Relaxed crystal structures

CsAg3Se2 (C2/m), relaxed in PBE:
{"group": "C2/m", "cell": {"a": 16.866, "b": 4.481, "c": 9.343, "beta": 112.5}, "sites": [["Cs", "4i", 0.1365, 0, 0.0473], ["Ag", "4i", 0.0592, 0, 0.4053], ["Ag", "4i", 0.3113, 0, 0.5651], ["Ag", "4i", 0.4099, 0, 0.3647], ["Se", "4i", 0.1941, 0, 0.686], ["Se", "4i", 0.4782, 0, 0.769]]}

Cs2Zn3Se4 (Ibam), relaxed in PBE:
{"group": "Ibam", "cell": {"a": 6.141, "b": 12.011, "c": 14.633}, "sites": [["Cs", "8j", 0.2331, 0.3783, 0], ["Zn", "4a", 0, 0, 0.25], ["Zn", "8g", 0, 0.272, 0.25], ["Se", "16k", 0.2209, 0.1332, 0.1546]]}

Cs4HfSe4 (P-421c), relaxed in PBE:
{"group": "P-42_1c", "cell": {"a": 9.687, "c": 8.626}, "sites": [["Cs", "8e", 0.4173, 0.2042, 0.96], ["Hf", "2a", 0, 0, 0], ["Se", "8e", 0.0752, 0.2057, 0.1616]]}
